Relaxed structures from a DFT study of interstitial Mo inside the layer in free-standing monolayer 2H-MoSe2

They can include metastable forms and reference structures, such as a clean host or a free molecule. Learned potentials proposed many of the starting structures, and made any amorphous part.

A slab (Mo37Se72, charge -1, net moment 3 μB), relaxed in r2SCAN+rVV10:
109
Lattice="19.822 0 0 -9.911 17.1663 0 0 0 19" pbc="T T F"
Se -1.651 5.04 7.722
Se -8.022 16.076 7.719
Se 4.722 16.076 7.72
Se 6.621 1.908 7.841
Se 9.9 1.908 7.841
Se 8.26 4.772 7.843
Se 3.311 7.639 7.841
Se 6.612 7.627 7.843
Se 9.908 7.627 7.842
Se 13.209 7.64 7.841
Se -3.322 7.717 7.835
Se 0.02 7.716 7.835
Se -4.943 10.497 7.83
Se -1.651 10.516 7.833
Se 1.641 10.497 7.83
Se 4.951 10.479 7.841
Se 8.26 10.49 7.85
Se 11.57 10.479 7.841
Se -6.541 13.291 7.834
Se -3.281 13.339 7.832
Se -0.021 13.338 7.832
Se 3.239 13.291 7.834
Se 6.581 13.339 7.849
Se 9.939 13.339 7.849
Se -4.869 16.186 7.834
Se -1.651 16.199 7.83
Se 1.568 16.186 7.834
Se 0.021 1.918 7.869
Se 3.328 1.89 7.85
Se 13.193 1.889 7.85
Se 16.5 1.919 7.87
Se 1.649 4.798 7.851
Se 4.956 4.768 7.851
Se 11.565 4.768 7.85
Se 14.871 4.798 7.851
Se 8.262 16.19 7.869
Mo 18.171 0.954 9.499
Mo 4.974 2.849 9.501
Mo 11.547 2.849 9.5
Mo 1.706 2.891 9.5
Mo 8.26 2.866 9.501
Mo 14.814 2.892 9.501
Mo -1.65 3.41 9.502
Mo 3.303 5.743 9.501
Mo 6.611 5.723 9.501
Mo 9.909 5.723 9.5
Mo 13.217 5.743 9.501
Mo -3.298 5.842 9.501
Mo -0.004 5.842 9.502
Mo -4.969 8.622 9.501
Mo -1.651 8.638 9.501
Mo 1.668 8.622 9.501
Mo 4.961 8.58 9.501
Mo 8.26 8.579 9.5
Mo 11.559 8.58 9.5
Mo -6.58 11.412 9.5
Mo -3.295 11.448 9.501
Mo -0.006 11.448 9.501
Mo 3.278 11.412 9.5
Mo 6.589 11.434 9.5
Mo 9.931 11.435 9.5
Mo -8.153 14.249 9.499
Mo 4.851 14.249 9.5
Mo 8.26 14.243 9.499
Mo -4.907 14.278 9.5
Mo -1.651 14.296 9.501
Mo 1.605 14.277 9.5
Mo -9.434 16.892 9.497
Mo 6.133 16.891 9.5
Mo -6.505 17.102 9.5
Mo 3.204 17.102 9.5
Mo -3.262 17.159 9.501
Mo -0.04 17.159 9.5
Se 0.019 1.92 11.13
Se 16.5 1.919 11.13
Se 6.581 13.34 11.15
Se 9.938 13.34 11.149
Se 8.258 16.19 11.129
Se 3.328 1.889 11.15
Se 6.621 1.908 11.16
Se 9.9 1.908 11.16
Se 13.192 1.889 11.15
Se 1.649 4.797 11.151
Se 4.956 4.768 11.151
Se 8.26 4.772 11.159
Se 11.565 4.767 11.15
Se 14.871 4.797 11.151
Se 3.312 7.64 11.161
Se 6.612 7.627 11.159
Se 9.908 7.627 11.158
Se 13.209 7.64 11.16
Se -3.323 7.716 11.167
Se 0.021 7.717 11.168
Se -4.943 10.497 11.171
Se -1.651 10.516 11.17
Se 1.641 10.497 11.171
Se 4.951 10.479 11.16
Se 8.26 10.491 11.15
Se 11.569 10.479 11.16
Se -6.542 13.291 11.166
Se -3.281 13.339 11.169
Se -0.021 13.339 11.169
Se 3.24 13.291 11.166
Se -4.87 16.186 11.166
Se -1.651 16.199 11.171
Se 1.568 16.186 11.166
Se -1.651 5.041 11.281
Se -8.024 16.077 11.279
Se 4.721 16.076 11.28

A slab (Mo37Se72, charge -1, net moment 1 μB), relaxed in r2SCAN+rVV10:
109
Lattice="19.822 0 0 -9.911 17.1663 0 0 0 19" pbc="T T F"
Se -1.651 5.039 7.722
Se -8.022 16.076 7.717
Se 4.723 16.077 7.719
Se 6.621 1.908 7.841
Se 9.899 1.908 7.84
Se 13.193 1.889 7.85
Se 8.26 4.772 7.843
Se 3.311 7.639 7.842
Se 6.612 7.627 7.843
Se 9.908 7.627 7.842
Se 13.209 7.64 7.841
Se -3.322 7.716 7.836
Se 0.02 7.716 7.836
Se -4.943 10.497 7.83
Se -1.651 10.515 7.833
Se 1.641 10.497 7.831
Se 4.951 10.479 7.841
Se 8.26 10.49 7.85
Se 11.57 10.479 7.841
Se -6.541 13.291 7.834
Se -3.281 13.338 7.833
Se -0.021 13.338 7.832
Se 3.239 13.291 7.834
Se 6.581 13.339 7.849
Se 9.939 13.339 7.848
Se -4.869 16.186 7.834
Se -1.651 16.198 7.83
Se 1.568 16.186 7.834
Se 0.022 1.916 7.868
Se 3.329 1.889 7.85
Se 16.5 1.919 7.869
Se 1.649 4.798 7.851
Se 4.955 4.768 7.851
Se 11.564 4.768 7.85
Se 14.871 4.798 7.85
Se 8.263 16.189 7.868
Mo 18.171 0.954 9.499
Mo 4.974 2.849 9.501
Mo 11.547 2.849 9.5
Mo 1.706 2.891 9.5
Mo 8.26 2.866 9.5
Mo 14.814 2.892 9.5
Mo -1.651 3.41 9.503
Mo 3.303 5.743 9.502
Mo 6.611 5.723 9.501
Mo 9.909 5.723 9.5
Mo 13.217 5.743 9.5
Mo -3.297 5.841 9.501
Mo -0.005 5.842 9.502
Mo -4.969 8.622 9.501
Mo -1.651 8.638 9.502
Mo 1.667 8.622 9.502
Mo 4.961 8.58 9.501
Mo 8.26 8.579 9.5
Mo 11.559 8.58 9.501
Mo -6.58 11.412 9.501
Mo -3.295 11.448 9.501
Mo -0.006 11.448 9.501
Mo 3.278 11.412 9.501
Mo 6.589 11.434 9.5
Mo 9.931 11.435 9.5
Mo 8.26 14.243 9.498
Mo -8.153 14.25 9.499
Mo -4.907 14.278 9.501
Mo -1.651 14.296 9.501
Mo 1.605 14.278 9.5
Mo 4.852 14.25 9.5
Mo -9.434 16.892 9.496
Mo 6.133 16.892 9.499
Mo -6.506 17.101 9.499
Mo 3.205 17.101 9.499
Mo -3.262 17.159 9.501
Mo -0.04 17.159 9.5
Se 0.018 1.921 11.131
Se 13.192 1.889 11.15
Se 16.5 1.92 11.131
Se 6.582 13.34 11.149
Se 9.938 13.34 11.149
Se 8.257 16.189 11.129
Se 3.327 1.889 11.15
Se 6.621 1.907 11.16
Se 9.9 1.907 11.16
Se 1.649 4.797 11.151
Se 4.956 4.767 11.151
Se 8.26 4.772 11.158
Se 11.564 4.767 11.15
Se 14.871 4.797 11.151
Se 3.312 7.639 11.161
Se 6.612 7.627 11.159
Se 9.908 7.627 11.158
Se 13.208 7.639 11.16
Se -3.323 7.716 11.167
Se 0.021 7.716 11.168
Se -4.943 10.497 11.172
Se -1.651 10.516 11.17
Se 1.641 10.498 11.172
Se 4.951 10.479 11.16
Se 8.26 10.491 11.15
Se 11.569 10.479 11.16
Se -6.542 13.292 11.166
Se -3.281 13.339 11.169
Se -0.02 13.339 11.169
Se 3.24 13.292 11.166
Se -4.87 16.186 11.166
Se -1.651 16.199 11.171
Se 1.569 16.186 11.166
Se -1.652 5.04 11.283
Se -8.026 16.078 11.279
Se 4.722 16.077 11.28

A slab (Mo37Se72, charge -1, net moment 1 μB), relaxed in r2SCAN+rVV10:
109
Lattice="19.822 0 0 -9.911 17.1663 0 0 0 19" pbc="T T F"
Se 4.727 10.341 7.443
Se 11.792 10.341 7.442
Se 8.258 10.469 7.512
Se 6.369 13.225 7.458
Se 10.149 13.224 7.459
Se 6.598 1.898 7.646
Se 9.918 1.898 7.644
Se 4.939 4.734 7.623
Se 8.258 4.743 7.61
Se 11.578 4.735 7.621
Se 14.895 4.743 7.65
Se -3.276 7.599 7.617
Se -0.026 7.598 7.618
Se 3.235 7.557 7.586
Se 6.584 7.587 7.552
Se 9.933 7.588 7.552
Se 13.284 7.557 7.584
Se -4.867 10.464 7.586
Se -1.651 10.476 7.605
Se 1.564 10.464 7.586
Se -6.545 13.358 7.626
Se -3.284 13.362 7.622
Se -0.019 13.362 7.622
Se 3.241 13.358 7.624
Se -1.653 16.224 7.645
Se 3.278 1.898 7.693
Se 13.239 1.899 7.689
Se 1.624 4.743 7.653
Se -1.651 4.75 7.687
Se -4.984 16.233 7.671
Se 1.679 16.233 7.67
Se -0.024 1.913 7.782
Se 16.543 1.911 7.782
Se -8.349 16.272 7.782
Se 5.043 16.271 7.778
Se 8.26 16.208 8.02
Mo 8.257 12.764 9.042
Mo 6.246 11.269 9.119
Mo 10.271 11.266 9.119
Mo 9.917 5.719 9.249
Mo 4.892 8.529 9.209
Mo 11.627 8.528 9.207
Mo 8.259 8.563 9.159
Mo -6.523 11.38 9.231
Mo 3.221 11.381 9.231
Mo 6.609 0.001 9.309
Mo 9.909 0.001 9.308
Mo 4.959 2.86 9.312
Mo 8.259 2.858 9.289
Mo 11.558 2.86 9.309
Mo -3.3 5.736 9.318
Mo -0.004 5.737 9.319
Mo 3.288 5.702 9.28
Mo 6.6 5.719 9.25
Mo 13.231 5.702 9.278
Mo -4.919 8.565 9.257
Mo -1.651 8.579 9.279
Mo 1.616 8.565 9.259
Mo -3.272 11.438 9.269
Mo -0.031 11.438 9.27
Mo -8.185 14.286 9.298
Mo -4.919 14.296 9.294
Mo -1.652 14.307 9.291
Mo 1.616 14.296 9.293
Mo 4.88 14.289 9.294
Mo 3.3 0.011 9.368
Mo 13.218 0.013 9.364
Mo -1.652 2.931 9.425
Mo 1.666 2.906 9.365
Mo 14.851 2.907 9.362
Mo -0.012 0.134 9.561
Mo 16.529 0.129 9.558
Mo 8.278 14.853 10.043
Se 8.259 10.608 10.677
Se 4.97 4.788 10.938
Se 8.259 4.789 10.915
Se 11.548 4.788 10.935
Se 3.283 7.611 10.909
Se 13.236 7.61 10.907
Se 6.62 7.663 10.859
Se 9.899 7.663 10.858
Se 4.818 10.386 10.923
Se 11.702 10.383 10.922
Se -4.906 10.467 10.919
Se -1.652 10.484 10.94
Se 1.603 10.468 10.919
Se 10.077 13.243 10.945
Se -6.545 13.296 10.925
Se -3.283 13.336 10.948
Se -0.019 13.337 10.948
Se 3.244 13.297 10.924
Se 6.453 13.257 10.94
Se 3.332 1.929 11.005
Se 6.619 1.912 10.961
Se 9.9 1.912 10.959
Se 13.185 1.929 11.002
Se 1.668 4.824 10.988
Se 14.85 4.824 10.986
Se -1.653 4.861 11.022
Se -3.299 7.652 10.951
Se -0.005 7.652 10.952
Se -8.207 16.17 11.047
Se -4.932 16.196 10.975
Se -1.652 16.208 10.959
Se 1.629 16.197 10.973
Se 4.9 16.169 11.044
Se 0.054 2.089 11.11
Se 16.461 2.088 11.106
Se 8.253 16.77 11.558

A slab (Mo37Se72, charge -1, net moment 1 μB), relaxed in r2SCAN+rVV10:
109
Lattice="19.822 0 0 -9.911 17.1663 0 0 0 19" pbc="T T F"
Se -3.291 7.851 7.75
Se -8.089 16.12 7.75
Se 12.975 1.779 7.757
Se 16.245 1.757 7.81
Se 3.342 1.888 7.842
Se 6.592 1.9 7.832
Se 9.811 1.875 7.829
Se 1.683 4.793 7.838
Se 4.974 4.768 7.846
Se 8.266 4.768 7.842
Se 3.319 7.641 7.848
Se 6.624 7.628 7.842
Se 9.933 7.617 7.849
Se 0.011 7.693 7.837
Se -4.962 10.544 7.834
Se 1.649 10.49 7.832
Se 4.967 10.483 7.841
Se 8.267 10.488 7.847
Se 11.563 10.487 7.842
Se -1.64 10.561 7.833
Se -6.586 13.333 7.839
Se -0.032 13.341 7.827
Se 3.25 13.286 7.837
Se -3.307 13.36 7.827
Se 9.904 13.369 7.848
Se 1.534 16.144 7.835
Se 4.746 16.065 7.753
Se -4.904 16.195 7.828
Se -1.687 16.189 7.825
Se 0.102 1.883 7.851
Se 11.587 4.735 7.863
Se 14.989 4.711 7.92
Se -1.62 4.898 7.869
Se 13.248 7.623 7.851
Se 6.606 13.357 7.85
Se 8.262 16.326 7.921
Mo 18.138 1.321 9.5
Mo 14.474 2.624 9.5
Mo 4.974 2.847 9.5
Mo 11.455 2.769 9.5
Mo 1.743 2.903 9.5
Mo 8.217 2.854 9.5
Mo 16.814 3.615 9.5
Mo 3.33 5.732 9.5
Mo 6.624 5.724 9.5
Mo 9.924 5.704 9.5
Mo 13.247 5.719 9.5
Mo 0.094 5.811 9.5
Mo -3.222 6.142 9.5
Mo 1.658 8.616 9.5
Mo 4.977 8.587 9.5
Mo 8.276 8.578 9.5
Mo 11.583 8.582 9.5
Mo -4.925 8.666 9.5
Mo -1.653 8.689 9.5
Mo 3.292 11.411 9.5
Mo 6.61 11.445 9.5
Mo -6.609 11.451 9.499
Mo -3.304 11.486 9.5
Mo 0.007 11.467 9.5
Mo 9.916 11.452 9.499
Mo 4.88 14.242 9.5
Mo -8.219 14.289 9.499
Mo -4.935 14.302 9.499
Mo -1.671 14.298 9.499
Mo 1.596 14.258 9.5
Mo 8.255 14.321 9.5
Mo 6.213 16.953 9.5
Mo -9.524 17.05 9.5
Mo -6.534 17.109 9.499
Mo -0.083 17.137 9.5
Mo 3.166 17.07 9.5
Mo -3.295 17.158 9.499
Se 0.102 1.882 11.148
Se 11.586 4.735 11.137
Se 14.99 4.711 11.08
Se -1.619 4.898 11.131
Se 13.248 7.623 11.149
Se 6.606 13.357 11.149
Se 8.262 16.325 11.079
Se 12.975 1.779 11.243
Se 16.245 1.757 11.19
Se 3.342 1.888 11.158
Se 6.592 1.9 11.167
Se 9.81 1.875 11.171
Se 1.684 4.793 11.161
Se 4.974 4.768 11.154
Se 8.266 4.768 11.157
Se 3.32 7.641 11.152
Se 6.624 7.628 11.157
Se 9.933 7.617 11.15
Se 0.012 7.693 11.163
Se -4.962 10.545 11.166
Se 1.649 10.49 11.167
Se 4.967 10.483 11.158
Se 8.268 10.488 11.152
Se 11.563 10.487 11.157
Se -1.64 10.561 11.166
Se -6.586 13.333 11.16
Se -0.032 13.341 11.172
Se 3.25 13.286 11.162
Se -3.307 13.36 11.172
Se 9.904 13.369 11.151
Se -8.089 16.12 11.249
Se 1.534 16.144 11.164
Se 4.746 16.065 11.247
Se -4.905 16.195 11.171
Se -1.688 16.188 11.174
Se -3.291 7.851 11.25

A slab (Mo37Se72, charge -1, net moment 1 μB), relaxed in HSE06:
109
Lattice="19.6876 0 0 -9.8438 17.05 0 0 0 19" pbc="T T F"
Se 16.126 1.74 7.823
Se 12.88 1.759 7.765
Se 3.329 1.876 7.846
Se 6.552 1.89 7.839
Se 9.741 1.861 7.833
Se 8.216 4.738 7.849
Se 1.679 4.766 7.847
Se 6.587 7.578 7.85
Se 0.018 7.653 7.841
Se -3.263 7.816 7.759
Se 1.642 10.424 7.839
Se 4.939 10.413 7.848
Se -4.922 10.488 7.838
Se -1.624 10.5 7.84
Se -6.536 13.249 7.846
Se 3.231 13.194 7.845
Se -3.28 13.277 7.834
Se -0.029 13.254 7.835
Se -8.025 16.014 7.759
Se 1.52 16.031 7.84
Se 4.707 15.952 7.762
Se -4.866 16.088 7.835
Se -1.674 16.081 7.833
Se 0.108 1.87 7.867
Se 4.947 4.739 7.853
Se 11.513 4.7 7.872
Se 14.899 4.679 7.927
Se -1.61 4.882 7.882
Se 3.303 7.595 7.855
Se 9.874 7.566 7.856
Se 13.168 7.583 7.858
Se 8.218 10.417 7.854
Se 11.491 10.42 7.85
Se 6.566 13.265 7.859
Se 9.843 13.28 7.857
Se 8.206 16.22 7.928
Mo 18.01 1.302 9.499
Mo 14.368 2.604 9.499
Mo 11.374 2.74 9.499
Mo 4.947 2.831 9.5
Mo 8.165 2.836 9.5
Mo 1.748 2.883 9.5
Mo 16.694 3.594 9.498
Mo 3.315 5.699 9.5
Mo 6.586 5.688 9.5
Mo 9.862 5.666 9.5
Mo 13.161 5.691 9.499
Mo 0.098 5.789 9.499
Mo -3.204 6.114 9.499
Mo 4.951 8.531 9.5
Mo 8.227 8.521 9.5
Mo 11.511 8.53 9.5
Mo -4.881 8.629 9.499
Mo -1.634 8.642 9.5
Mo 1.654 8.565 9.5
Mo 3.275 11.334 9.5
Mo -6.558 11.381 9.5
Mo -3.277 11.418 9.5
Mo 0.012 11.396 9.5
Mo 6.572 11.368 9.5
Mo 9.855 11.377 9.5
Mo 4.852 14.141 9.5
Mo -8.159 14.194 9.5
Mo -4.896 14.21 9.5
Mo -1.656 14.205 9.5
Mo 1.588 14.163 9.5
Mo 8.205 14.223 9.5
Mo 6.166 16.834 9.499
Mo -9.456 16.934 9.5
Mo 3.137 16.947 9.499
Mo -6.482 16.995 9.5
Mo -3.269 17.044 9.5
Mo -0.08 17.021 9.5
Se 0.107 1.871 11.132
Se 4.947 4.739 11.147
Se 11.514 4.7 11.127
Se 14.9 4.679 11.07
Se -1.61 4.882 11.115
Se 3.303 7.594 11.144
Se 9.874 7.566 11.143
Se 13.168 7.582 11.14
Se 8.218 10.417 11.146
Se 11.491 10.42 11.15
Se 6.566 13.265 11.141
Se 9.843 13.28 11.143
Se 8.206 16.221 11.071
Se 16.126 1.741 11.174
Se 12.881 1.76 11.233
Se 3.329 1.876 11.154
Se 6.552 1.89 11.161
Se 9.742 1.861 11.166
Se 8.216 4.738 11.15
Se 1.679 4.766 11.152
Se 6.587 7.578 11.15
Se 0.017 7.652 11.158
Se -3.263 7.815 11.24
Se 1.642 10.424 11.161
Se 4.939 10.413 11.152
Se -4.922 10.487 11.162
Se -1.624 10.499 11.16
Se -6.537 13.248 11.154
Se 3.231 13.194 11.155
Se -3.28 13.277 11.166
Se -0.028 13.254 11.166
Se -8.026 16.014 11.241
Se 1.521 16.032 11.16
Se 4.708 15.953 11.237
Se -4.866 16.088 11.165
Se -1.674 16.082 11.167

A slab (Mo37Se72, charge -1, net moment 3 μB), relaxed in HSE06:
109
Lattice="19.6876 0 0 -9.8438 17.05 0 0 0 19" pbc="T T F"
Se -1.64 5.018 7.731
Se -7.958 15.96 7.731
Se 4.681 15.962 7.731
Se 6.577 1.893 7.848
Se 9.831 1.894 7.848
Se 8.204 4.739 7.849
Se 3.289 7.588 7.848
Se 6.567 7.574 7.849
Se 9.841 7.574 7.849
Se 13.119 7.588 7.848
Se -3.3 7.668 7.84
Se 0.021 7.669 7.84
Se -4.908 10.426 7.836
Se -1.639 10.445 7.838
Se 1.63 10.426 7.836
Se 4.917 10.406 7.847
Se 11.492 10.406 7.847
Se -6.493 13.197 7.84
Se -3.257 13.247 7.838
Se -0.02 13.248 7.838
Se 3.215 13.198 7.84
Se -4.831 16.073 7.839
Se -1.639 16.088 7.836
Se 1.554 16.074 7.84
Se 0.019 1.905 7.882
Se 3.307 1.874 7.858
Se 13.101 1.876 7.858
Se 16.39 1.908 7.882
Se 4.922 4.734 7.857
Se 11.485 4.735 7.857
Se 1.637 4.767 7.858
Se 14.77 4.767 7.858
Se 8.204 10.417 7.857
Se 6.536 13.247 7.858
Se 9.874 13.245 7.857
Se 8.208 16.079 7.883
Mo 18.048 0.947 9.5
Mo 4.941 2.828 9.5
Mo 8.204 2.846 9.5
Mo 11.467 2.829 9.5
Mo 1.697 2.873 9.5
Mo 14.711 2.875 9.5
Mo -1.639 3.39 9.5
Mo 3.28 5.705 9.5
Mo 6.566 5.683 9.5
Mo 9.841 5.684 9.5
Mo 13.127 5.705 9.5
Mo -3.279 5.809 9.5
Mo -0.003 5.811 9.5
Mo 4.928 8.521 9.5
Mo 8.204 8.519 9.5
Mo 11.48 8.521 9.5
Mo -4.936 8.565 9.5
Mo -1.639 8.582 9.5
Mo 1.657 8.566 9.5
Mo -6.534 11.332 9.5
Mo 3.255 11.333 9.5
Mo -3.272 11.37 9.5
Mo -0.006 11.371 9.5
Mo 6.544 11.355 9.5
Mo 9.865 11.355 9.5
Mo -8.093 14.145 9.5
Mo 4.815 14.146 9.5
Mo 8.206 14.141 9.5
Mo -4.871 14.179 9.5
Mo -1.639 14.199 9.5
Mo 1.594 14.18 9.5
Mo -9.367 16.776 9.499
Mo 6.09 16.776 9.5
Mo -6.453 16.981 9.5
Mo -3.237 17.041 9.5
Mo -0.041 17.042 9.5
Mo 3.175 16.984 9.5
Se 0.018 1.905 11.118
Se 3.307 1.873 11.141
Se 13.101 1.876 11.142
Se 16.39 1.908 11.118
Se 4.922 4.734 11.143
Se 11.485 4.735 11.143
Se 1.637 4.767 11.142
Se 14.77 4.767 11.142
Se 8.204 10.417 11.143
Se 6.537 13.247 11.142
Se 9.874 13.246 11.142
Se 8.207 16.079 11.117
Se 6.577 1.893 11.152
Se 9.831 1.894 11.152
Se 8.204 4.739 11.151
Se 3.289 7.588 11.152
Se 6.567 7.574 11.151
Se 9.841 7.574 11.151
Se 13.119 7.588 11.152
Se -3.3 7.668 11.16
Se 0.021 7.669 11.16
Se -4.909 10.426 11.164
Se -1.639 10.445 11.162
Se 1.63 10.426 11.164
Se 4.917 10.406 11.152
Se 11.492 10.406 11.152
Se -6.493 13.197 11.159
Se -3.257 13.247 11.162
Se -0.02 13.248 11.162
Se 3.215 13.198 11.16
Se -4.832 16.073 11.16
Se -1.639 16.088 11.164
Se 1.554 16.074 11.16
Se -1.64 5.018 11.269
Se -7.958 15.96 11.269
Se 4.681 15.962 11.269

A slab (Mo37Se72, charge -2), relaxed in r2SCAN+rVV10:
109
Lattice="19.822 0 0 -9.911 17.1663 0 0 0 19" pbc="T T F"
Se 6.009 13.171 7.427
Se 10.509 13.171 7.428
Se 4.725 10.367 7.72
Se 11.794 10.368 7.72
Se 8.26 10.572 7.708
Se 6.576 7.626 7.796
Se 9.943 7.626 7.796
Se 3.305 1.905 7.926
Se 6.609 1.901 7.924
Se 9.91 1.901 7.924
Se 13.214 1.904 7.926
Se -1.651 4.752 7.927
Se 1.629 4.753 7.905
Se 4.938 4.755 7.881
Se 8.26 4.762 7.865
Se 11.581 4.754 7.881
Se 14.89 4.753 7.905
Se -3.273 7.606 7.914
Se -0.03 7.606 7.914
Se 3.229 7.581 7.864
Se 13.29 7.581 7.865
Se -4.855 10.463 7.897
Se -1.652 10.477 7.941
Se 1.552 10.463 7.897
Se -6.434 13.348 7.905
Se 3.13 13.348 7.904
Se -8.271 16.253 7.945
Se 4.969 16.253 7.945
Se -0.005 1.901 7.961
Se 16.524 1.9 7.961
Se -3.259 13.35 7.958
Se -0.044 13.35 7.958
Se -4.939 16.221 7.952
Se -1.651 16.211 7.964
Se 1.636 16.221 7.952
Se 8.26 16.167 8.014
Mo 8.259 13.214 8.296
Mo 6.35 11.371 9.283
Mo 10.169 11.371 9.283
Mo 8.26 8.628 9.388
Mo 3.288 5.711 9.544
Mo 6.604 5.746 9.495
Mo 9.915 5.746 9.495
Mo 13.231 5.711 9.544
Mo 4.899 8.566 9.467
Mo 11.62 8.566 9.467
Mo -6.531 11.39 9.513
Mo 3.227 11.391 9.512
Mo -8.16 14.277 9.486
Mo 4.857 14.277 9.486
Mo 3.312 0.012 9.595
Mo 6.613 0.015 9.606
Mo 9.906 0.015 9.606
Mo 13.208 0.011 9.595
Mo -1.651 2.881 9.61
Mo 1.664 2.881 9.582
Mo 4.961 2.873 9.568
Mo 8.26 2.881 9.56
Mo 11.559 2.873 9.568
Mo 14.855 2.881 9.582
Mo -3.297 5.714 9.58
Mo -0.006 5.714 9.58
Mo -4.921 8.56 9.557
Mo -1.652 8.565 9.591
Mo 1.618 8.56 9.557
Mo -3.276 11.43 9.606
Mo -0.027 11.429 9.606
Mo -4.893 14.306 9.61
Mo -1.652 14.305 9.633
Mo 1.59 14.306 9.61
Mo -0.01 0.036 9.657
Mo 16.53 0.035 9.658
Mo 8.259 14.623 9.963
Se 8.259 10.619 10.897
Se 6.638 7.703 11.091
Se 9.881 7.703 11.091
Se 4.93 10.461 11.135
Se 11.589 10.461 11.135
Se 6.511 13.247 11.083
Se 10.007 13.247 11.083
Se 3.316 1.925 11.24
Se 6.615 1.947 11.235
Se 9.904 1.947 11.235
Se 13.203 1.925 11.24
Se 1.665 4.783 11.232
Se 4.978 4.809 11.19
Se 8.26 4.83 11.167
Se 11.541 4.809 11.19
Se 14.854 4.783 11.232
Se -3.306 7.613 11.241
Se 0.003 7.613 11.241
Se 3.313 7.625 11.181
Se 13.206 7.625 11.181
Se -4.946 10.459 11.227
Se 1.643 10.459 11.227
Se -6.582 13.313 11.193
Se 3.279 13.313 11.192
Se -8.239 16.157 11.22
Se 4.937 16.156 11.22
Se 0.032 1.965 11.265
Se 16.488 1.964 11.265
Se -1.651 4.782 11.255
Se -1.652 10.46 11.268
Se -3.291 13.333 11.286
Se -0.012 13.333 11.286
Se -4.952 16.226 11.261
Se -1.651 16.235 11.273
Se 1.65 16.226 11.261
Se 8.26 16.557 11.573

A slab (Mo37Se72, charge -2, net moment 2 μB), relaxed in r2SCAN+rVV10:
109
Lattice="19.822 0 0 -9.911 17.1663 0 0 0 19" pbc="T T F"
Se 5.951 13.191 7.45
Se 10.566 13.191 7.452
Se 4.737 10.389 7.792
Se 11.78 10.39 7.793
Se 8.26 10.649 7.769
Se 4.943 4.762 7.931
Se 8.259 4.77 7.914
Se 11.576 4.762 7.931
Se 3.233 7.591 7.92
Se 6.585 7.649 7.851
Se 9.934 7.649 7.851
Se 13.285 7.592 7.921
Se -0.013 1.883 7.99
Se 3.309 1.9 7.975
Se 6.612 1.903 7.978
Se 9.907 1.903 7.978
Se 13.209 1.9 7.975
Se 16.531 1.883 7.99
Se -1.652 4.742 7.975
Se 1.629 4.747 7.954
Se 14.889 4.747 7.954
Se -3.274 7.604 7.97
Se -0.03 7.604 7.97
Se -4.853 10.465 7.961
Se -1.652 10.474 8.005
Se 1.549 10.465 7.96
Se -6.407 13.347 7.97
Se -3.253 13.347 8.026
Se -0.051 13.347 8.026
Se 3.103 13.347 7.969
Se 8.259 16.045 8.032
Se -8.263 16.248 7.994
Se -4.928 16.216 8.009
Se -1.652 16.209 8.028
Se 1.624 16.216 8.009
Se 4.959 16.248 7.993
Mo 8.258 13.294 8.084
Mo 8.259 8.664 9.446
Mo 6.346 11.432 9.353
Mo 10.172 11.433 9.355
Mo 6.608 5.76 9.546
Mo 9.91 5.76 9.546
Mo 4.909 8.575 9.524
Mo 11.609 8.575 9.525
Mo -8.152 14.271 9.539
Mo 4.849 14.271 9.538
Mo 3.323 0.008 9.646
Mo 13.196 0.008 9.645
Mo -1.652 2.858 9.649
Mo 1.657 2.865 9.624
Mo 4.962 2.88 9.617
Mo 8.259 2.89 9.612
Mo 11.556 2.879 9.617
Mo 14.862 2.865 9.624
Mo -0.006 5.705 9.629
Mo 3.29 5.712 9.592
Mo 13.228 5.712 9.592
Mo 16.524 5.705 9.629
Mo -4.921 8.56 9.615
Mo -1.652 8.559 9.65
Mo 1.617 8.56 9.615
Mo -6.528 11.392 9.577
Mo 3.225 11.391 9.577
Mo 6.615 0.019 9.666
Mo 9.904 0.019 9.666
Mo 16.544 0.012 9.683
Mo 19.796 0.012 9.683
Mo -3.273 11.426 9.673
Mo -0.031 11.426 9.673
Mo -4.881 14.31 9.679
Mo -1.652 14.306 9.702
Mo 1.577 14.31 9.678
Mo 8.261 14.478 10
Se 8.259 10.667 10.951
Se 6.647 7.719 11.146
Se 9.871 7.718 11.147
Se 4.98 4.816 11.239
Se 8.259 4.84 11.219
Se 11.538 4.816 11.239
Se 3.316 7.625 11.234
Se 13.202 7.625 11.234
Se 4.934 10.468 11.19
Se 11.585 10.468 11.191
Se 6.481 13.265 11.191
Se 10.04 13.265 11.194
Se 0.024 1.935 11.304
Se 3.313 1.925 11.284
Se 13.205 1.925 11.284
Se 16.494 1.934 11.304
Se 6.614 1.957 11.289
Se 9.904 1.956 11.289
Se -1.652 4.761 11.297
Se 1.664 4.769 11.275
Se 14.854 4.768 11.275
Se -3.307 7.601 11.296
Se 0.003 7.601 11.296
Se -1.652 10.45 11.334
Se -4.945 10.454 11.291
Se 1.642 10.454 11.29
Se -6.572 13.319 11.256
Se 3.27 13.318 11.255
Se -8.243 16.16 11.259
Se -4.949 16.233 11.324
Se -1.652 16.241 11.337
Se 1.646 16.232 11.324
Se 4.939 16.16 11.259
Se -3.287 13.331 11.357
Se -0.016 13.331 11.356
Se 8.259 16.466 11.55
